Relaxed structures: Ca4NiO6

In Ca4NiO6, one O atom in 24 was replaced by S or Se. All runs used one cell of 44 atoms, in which the atoms and the lattice relaxed.

Ca4NiO6 (R-3c), relaxed in HSE06:
{"group": "R-3c", "cell": {"a": 9.098, "c": 11.073}, "sites": [["Ca", "6a", 0, 0, 0.25], ["Ca", "18e", 0, 0.3723, 0.75], ["Ni", "6b", 0, 0, 0], ["O", "36f", 0.0302, 0.1835, 0.9012]]}

Ca4NiO6 (R-3c), relaxed in PBEsol:
{"group": "R-3c", "cell": {"a": 9.041, "c": 11.024}, "sites": [["Ca", "6a", 0, 0, 0.25], ["Ca", "18e", 0, 0.3719, 0.75], ["Ni", "6b", 0, 0, 0], ["O", "36f", 0.0296, 0.1854, 0.9003]]}

Ca4NiO6 (R-3c), relaxed in r2SCAN+rVV10:
{"group": "R-3c", "cell": {"a": 9.057, "c": 11.043}, "sites": [["Ca", "6a", 0, 0, 0.25], ["Ca", "18e", 0, 0.371, 0.75], ["Ni", "6b", 0, 0, 0], ["O", "36f", 0.0294, 0.1849, 0.9005]]}

S substituting for O in Ca4NiO6 (R-3c), 1 in 24, relaxed in HSE06:
44
Lattice="-4.5526 -2.6348 7.4439 -0.029 -5.2661 -7.4607 4.676 -2.6728 7.5066" pbc="T T T"
Ca 0.079 -5.372 -4.717
O -0.953 -6.48 -2.965
S -0.568 -3.583 -3.022
O 1.581 -5.565 -2.929
Ni 0.045 -5.32 -1.817
Ca 2.923 -5.66 -0.906
O 0.599 -6.804 -0.715
O -1.53 -5.068 -0.744
O 1.048 -4.143 -0.685
Ca -1.212 -2.603 -0.684
Ca -0.035 -5.33 0.945
Ca 1.736 -8.194 0.995
O -3.01 -7.645 1.052
O 3.689 -6.749 1.131
O -0.496 -1.47 1.124
O 0.976 -6.499 2.629
Ca 2.78 -4.881 2.638
O 0.552 -3.832 2.601
O -1.543 -5.52 2.667
Ca -1.112 -7.93 2.826
Ca -1.73 -2.964 2.822
Ni 0.035 -5.266 3.734
Ca 1.696 -7.695 4.685
Ca 1.182 -2.654 4.673
Ca -2.611 -5.613 4.799
O 1.549 -4.991 4.783
O -0.906 -4.046 4.847
O -0.489 -6.714 4.875
O 0.622 -9.157 6.344
O -3.523 -3.845 6.358
O 3.136 -2.951 6.444
Ca 0.127 -5.236 6.546
Ca -1.661 -2.316 6.524
Ni -4.531 -2.641 7.432
O -0.883 -6.461 8.178
O -0.495 -3.803 8.241
O 1.634 -5.483 8.253
Ca -2.78 -4.95 8.34
Ca 1.222 -7.954 8.45
Ni 0.079 -5.267 9.329
O 0.64 -6.704 10.355
O -1.473 -5.066 10.409
O 1.033 -4.096 10.488
Ca 0.053 -5.446 12.142

S substituting for O in Ca4NiO6 (R-3c), 1 in 24, relaxed in PBEsol:
44
Lattice="-4.5193 -2.6096 7.4068 -0.0318 -5.2224 -7.4276 4.6529 -2.6501 7.4748" pbc="T T T"
Ca 0.083 -5.31 -4.695
O -0.954 -6.432 -2.973
S -0.565 -3.521 -3.015
O 1.592 -5.502 -2.925
Ni 0.042 -5.261 -1.817
O 0.608 -6.762 -0.706
O -1.546 -5.02 -0.743
O 1.044 -4.085 -0.666
Ca -1.196 -2.587 -0.673
Ca -0.042 -5.291 0.935
Ca 1.726 -8.124 0.996
O -2.963 -7.582 1.048
O 3.665 -6.672 1.142
O -0.503 -1.47 1.14
O 0.97 -6.471 2.603
O -1.554 -5.462 2.649
Ca 2.759 -4.853 2.604
O 0.561 -3.784 2.572
Ca -1.107 -7.863 2.815
Ca -1.708 -2.927 2.811
Ni 0.039 -5.223 3.714
Ca 1.191 -2.628 4.648
Ca 1.692 -7.629 4.663
Ca -2.585 -5.553 4.785
O 1.581 -4.97 4.757
O -0.884 -3.985 4.837
O -0.489 -6.671 4.865
O 0.635 -9.066 6.302
O -3.493 -3.831 6.319
O 3.096 -2.924 6.414
Ca -1.612 -8.215 6.507
Ca 0.146 -5.187 6.517
Ca -1.641 -2.299 6.484
Ni -4.498 -2.616 7.397
O -0.882 -6.419 8.117
O 1.647 -5.444 8.221
O -0.492 -3.753 8.195
Ca -2.759 -4.908 8.304
Ca 1.229 -7.884 8.402
Ni 0.079 -5.227 9.288
O 0.63 -6.687 10.322
O -1.484 -5.022 10.369
O 1.036 -4.058 10.458
Ca 0.052 -5.406 12.088

S substituting for O in Ca4NiO6 (R-3c), 1 in 24, relaxed in r2SCAN:
44
Lattice="-4.554 -2.6317 7.4451 -0.0255 -5.2596 -7.4595 4.6703 -2.6696 7.5034" pbc="T T T"
Ca 0.085 -5.365 -4.715
O -0.953 -6.485 -2.973
S -0.568 -3.567 -3.032
O 1.597 -5.554 -2.932
Ni 0.046 -5.309 -1.818
O 0.606 -6.801 -0.709
O -1.546 -5.063 -0.739
O 1.051 -4.125 -0.672
Ca -1.219 -2.602 -0.69
Ca -3.44 -5.276 0.944
Ca -0.04 -5.324 0.944
Ca 1.732 -8.179 0.996
O -2.994 -7.643 1.06
O 3.686 -6.728 1.138
O -0.511 -1.478 1.132
O 0.973 -6.506 2.621
Ca 2.777 -4.885 2.622
O 0.56 -3.817 2.592
O -1.558 -5.506 2.662
Ca -1.124 -7.92 2.826
Ca -1.722 -2.947 2.824
Ni 0.033 -5.26 3.734
Ca 1.691 -7.689 4.685
Ca 1.197 -2.652 4.676
Ca -2.616 -5.591 4.803
O 1.565 -4.998 4.788
O -0.5 -6.715 4.882
O -0.903 -4.025 4.856
O 0.629 -9.139 6.337
O -3.525 -3.856 6.353
O 3.113 -2.942 6.433
Ca -1.624 -8.272 6.539
Ca 0.126 -5.229 6.546
Ca -1.658 -2.324 6.522
Ni -4.534 -2.639 7.433
O -0.891 -6.466 8.165
O -0.507 -3.79 8.232
O 1.639 -5.476 8.252
Ca -2.792 -4.955 8.343
Ni 0.073 -5.262 9.328
O 0.641 -6.709 10.362
O -1.494 -5.063 10.414
O 1.027 -4.082 10.495
Ca 0.044 -5.439 12.14

S substituting for O in Ca4NiO6 (R-3c), 1 in 24, relaxed in r2SCAN+rVV10:
44
Lattice="-4.5382 -2.6219 7.4253 -0.0247 -5.2383 -7.4387 4.6498 -2.6579 7.4814" pbc="T T T"
Ca 0.088 -5.344 -4.701
O -0.951 -6.461 -2.967
S -0.568 -3.547 -3.028
O 1.595 -5.526 -2.924
Ni 0.044 -5.286 -1.814
O 0.605 -6.775 -0.706
O -1.547 -5.043 -0.738
O 1.043 -4.102 -0.668
Ca -1.215 -2.595 -0.689
Ca -3.423 -5.255 0.94
Ca -0.044 -5.304 0.941
Ca 1.725 -8.145 0.995
O -2.978 -7.616 1.059
O 3.67 -6.696 1.137
O -0.516 -1.473 1.132
O 0.967 -6.484 2.613
Ca 2.765 -4.868 2.607
O 0.558 -3.798 2.583
O -1.558 -5.481 2.655
Ca -1.126 -7.887 2.818
Ca -1.714 -2.931 2.818
Ni 0.032 -5.239 3.724
Ca 1.682 -7.661 4.672
Ca 1.198 -2.641 4.663
Ca -2.609 -5.563 4.792
O 1.565 -4.982 4.775
O -0.898 -4.003 4.845
O -0.502 -6.69 4.871
O 0.627 -9.102 6.318
O -3.515 -3.847 6.335
O 3.093 -2.927 6.413
Ca -1.619 -8.234 6.522
Ca 0.127 -5.207 6.528
Ca -1.651 -2.319 6.502
Ni -4.519 -2.629 7.414
O -0.89 -6.443 8.137
O 1.633 -5.455 8.231
O -0.509 -3.771 8.208
Ca -2.786 -4.938 8.322
Ni 0.069 -5.241 9.302
O 0.635 -6.689 10.335
O -1.497 -5.043 10.386
O 1.02 -4.065 10.469
Ca 0.038 -5.419 12.106

Se substituting for O in Ca4NiO6 (R-3c), 1 in 24, spin-polarized, relaxed in HSE06:
44
Lattice="-4.4465 -2.723 7.4517 -0.2084 -5.288 -7.5246 4.7672 -2.6687 7.6688" pbc="T T T"
Ca -0.092 -5.032 -4.719
O -1.046 -6.459 -3.127
O 1.498 -5.379 -3.06
Ni -0.037 -5.312 -1.864
Ca 2.797 -5.667 -0.926
O -1.689 -5.063 -0.807
O 0.663 -6.976 -0.701
O 0.988 -4.113 -0.623
Ca -0.917 -2.717 -0.245
Ni -4.595 -8.001 -0.061
Ca -0.159 -5.491 0.885
Ca 1.652 -8.226 0.989
O -3.042 -7.62 0.979
O 3.593 -6.685 1.148
O -0.34 -1.324 1.332
Ca 2.621 -4.895 2.349
O 0.535 -3.91 2.48
O 0.887 -6.626 2.599
O -1.776 -5.486 2.626
Ca -1.219 -7.945 2.817
Ca -1.513 -2.88 2.893
Ni 0.025 -5.333 3.687
Ca 1.208 -2.498 4.594
Ca 1.556 -8.108 4.72
O 1.965 -4.844 4.744
Se 3.396 -5.903 4.856
Ca -2.54 -5.715 4.874
O -0.726 -4.067 4.897
O -0.378 -6.729 4.954
O 0.571 -9.341 6.351
O -3.383 -3.953 6.421
Ca -1.456 -2.409 6.53
Ca 0.375 -5.243 6.602
O 3.306 -3.134 6.712
O -0.647 -6.513 8.219
O -0.411 -3.784 8.261
Ca 1.345 -7.995 8.421
Ca -2.551 -4.909 8.423
O 1.81 -5.542 8.485
Ni 0.202 -5.285 9.415
O -1.346 -5.204 10.502
O 1.158 -4.393 10.746
O 0.14 -7.88 11.198
Ca 0.101 -5.706 12.33

Se substituting for O in Ca4NiO6 (R-3c), 1 in 24, spin-polarized, relaxed in PBEsol (doubtful: this method may have relaxed the cell to another structure than the given one):
44
Lattice="-4.455 -2.6177 7.3714 -0.1585 -5.2447 -7.4723 4.756 -2.6096 7.5579" pbc="T T T"
Ca -0.012 -5.034 -4.707
O -0.954 -6.376 -3.079
O 1.548 -5.372 -3.012
Ni 0.036 -5.229 -1.887
O -1.607 -4.917 -0.903
O 0.624 -6.816 -0.748
O 1.017 -4.083 -0.674
Ca -1.022 -2.585 -0.336
Ni -4.563 -7.838 -0.092
Ca -0.13 -5.356 0.869
Ca 1.676 -8.091 0.962
O -2.979 -7.508 0.955
O 3.629 -6.576 1.118
O -0.394 -1.33 1.312
Ca 2.647 -4.847 2.428
O 0.572 -3.786 2.431
O 0.912 -6.523 2.547
O -1.722 -5.383 2.535
Ca -1.179 -7.815 2.752
Ca -1.51 -2.822 2.838
Ni 0.067 -5.211 3.659
Ca 1.555 -7.833 4.589
Ca 1.25 -2.53 4.577
Se 3.695 -5.979 4.742
O 1.791 -4.837 4.71
Ca -2.523 -5.572 4.769
O -0.795 -3.958 4.822
O -0.433 -6.644 4.875
O 0.658 -9.114 6.232
O -3.421 -3.864 6.334
Ca -1.572 -8.205 6.435
Ca -1.518 -2.314 6.426
Ca 0.342 -5.142 6.49
O 3.234 -2.969 6.562
O -0.704 -6.377 8.113
O -0.414 -3.652 8.139
O 1.787 -5.442 8.345
Ca -2.594 -4.82 8.327
Ca 1.312 -7.827 8.38
Ni 0.185 -5.163 9.293
O -1.358 -5.037 10.387
O 1.171 -4.218 10.583
O 0.336 -7.688 10.914
Ca 0.113 -5.555 12.142

Se substituting for O in Ca4NiO6 (R-3c), 1 in 24, spin-polarized, relaxed in r2SCAN (doubtful: this method may have relaxed the cell to another structure than the given one):
44
Lattice="-4.5022 -2.628 7.4086 -0.1491 -5.2709 -7.5054 4.7913 -2.6239 7.5855" pbc="T T T"
Ca -0.002 -5.098 -4.739
O -0.951 -6.409 -3.085
O 1.561 -5.402 -3.026
Ni 0.048 -5.257 -1.892
O -1.595 -4.963 -0.894
O 0.637 -6.826 -0.763
O 1.033 -4.103 -0.679
Ca -1.078 -2.597 -0.372
Ni -4.607 -7.876 -0.092
Ca -0.124 -5.368 0.88
Ca 1.688 -8.125 0.963
O -3.027 -7.566 0.955
O 3.672 -6.625 1.125
O -0.418 -1.348 1.287
O -1.733 -5.411 2.534
Ca 2.661 -4.87 2.451
O 0.581 -3.799 2.455
O 0.921 -6.546 2.562
Ca -1.191 -7.85 2.761
Ca -1.526 -2.839 2.847
Ni 0.063 -5.237 3.683
Ca 1.58 -7.844 4.622
Ca 1.267 -2.562 4.607
Se 3.796 -5.999 4.715
Ca -2.54 -5.597 4.786
O 1.78 -4.87 4.758
O -0.814 -3.984 4.844
O -0.447 -6.683 4.896
O 0.66 -9.151 6.276
O -3.469 -3.868 6.361
Ca -1.585 -8.236 6.472
Ca 0.319 -5.171 6.524
Ca -1.532 -2.324 6.468
O 3.265 -2.961 6.586
O -0.725 -6.412 8.162
O -0.428 -3.665 8.179
Ca 1.327 -7.877 8.427
O 1.778 -5.471 8.378
Ca -2.646 -4.86 8.354
Ni 0.17 -5.181 9.331
O -1.372 -5.065 10.437
O 1.174 -4.234 10.627
O 0.363 -7.699 10.94
Ca 0.111 -5.56 12.198

Se substituting for O in Ca4NiO6 (R-3c), 1 in 24, spin-polarized, relaxed in r2SCAN+rVV10 (doubtful):
44
Lattice="-4.4763 -2.6824 7.4275 -0.1869 -5.2957 -7.5183 4.693 -2.592 7.5941" pbc="T T T"
Ca -0.072 -5.115 -4.736
O -1.091 -6.507 -3.171
O 1.522 -5.364 -3.085
Ni -0.044 -5.334 -1.827
O 0.565 -6.848 -0.757
O -1.78 -4.96 -0.813
O 1.034 -4.038 -0.512
Ca -0.988 -2.677 -0.317
Ni -4.626 -7.965 -0.097
Ca -0.214 -5.396 0.884
Ca 1.599 -8.158 0.959
O -3.059 -7.619 0.953
O 3.533 -6.623 1.094
O -0.395 -1.345 1.295
Ca 2.565 -4.85 2.276
O 0.507 -3.855 2.515
O 0.863 -6.572 2.557
O -1.796 -5.441 2.608
Ca -1.245 -7.918 2.772
Ca -1.568 -2.858 2.873
Ni -0.012 -5.297 3.67
Ca 1.182 -2.488 4.557
Ca 1.516 -7.967 4.656
Se 3.526 -5.856 4.695
O 1.994 -4.906 4.762
O -0.441 -6.697 4.919
Ca -2.564 -5.654 4.855
O -0.752 -4.038 4.898
O 0.514 -9.223 6.266
O -3.446 -3.912 6.35
Ca -1.681 -8.271 6.456
Ca -1.535 -2.375 6.476
Ca 0.354 -5.22 6.553
O 3.17 -3.001 6.591
O -0.699 -6.445 8.141
O -0.456 -3.707 8.162
Ca -2.628 -4.886 8.333
Ca 1.237 -7.897 8.392
O 1.747 -5.44 8.442
Ni 0.118 -5.203 9.344
O -1.457 -5.131 10.415
O 1.033 -4.221 10.65
O 0.154 -7.676 10.987
Ca 0.01 -5.556 12.216
